Relaxed structures from a DFT study of the gas-phase reaction HfCpCl3 + SiH(OSiH3)3 → HfHCl3 + Si(OSiH3)3(cyclo[CHCHCHCHCH]); second reactant: a molecular model of a hydride, surface modeled: silica

They can include metastable forms and fragments. Learned potentials proposed many of the starting structures.

The products' complex (5 C, 3 Cl, 15 H, 1 Hf, 3 O and 4 Si atoms, singlet), relaxed in ωB97X-D3(BJ):
31
pbc="F F F"
Hf 2.41 -0.217 0.328
C -0.299 1.975 -1.707
H -0.97 1.753 -2.539
C -0.623 1.696 -0.281
H -1.592 2.062 0.086
C 0.577 2.193 0.458
H 0.66 2.243 1.545
C 1.521 2.584 -0.45
H 2.51 2.983 -0.212
C 0.968 2.45 -1.798
H 1.513 2.679 -2.716
Cl 3.196 0.908 2.25
Cl 3.836 0.39 -1.438
Cl 3.015 -2.459 0.577
Si -0.247 -1.856 -2.426
H -1.117 -2.901 -3.014
H -0.02 -0.772 -3.413
H 1.053 -2.445 -2.025
O -1.043 -1.269 -1.1
Si -0.621 -0.184 0.048
H 0.925 -0.095 -0.861
O -1.94 -0.319 1.058
Si -3.302 -1.236 0.952
H -2.969 -2.68 0.861
H -4.106 -0.839 -0.231
H -4.088 -0.994 2.188
O 0.503 -0.675 1.257
Si 0.117 -1.146 2.836
H -0.429 0.021 3.558
H 1.401 -1.58 3.422
H -0.839 -2.271 2.785
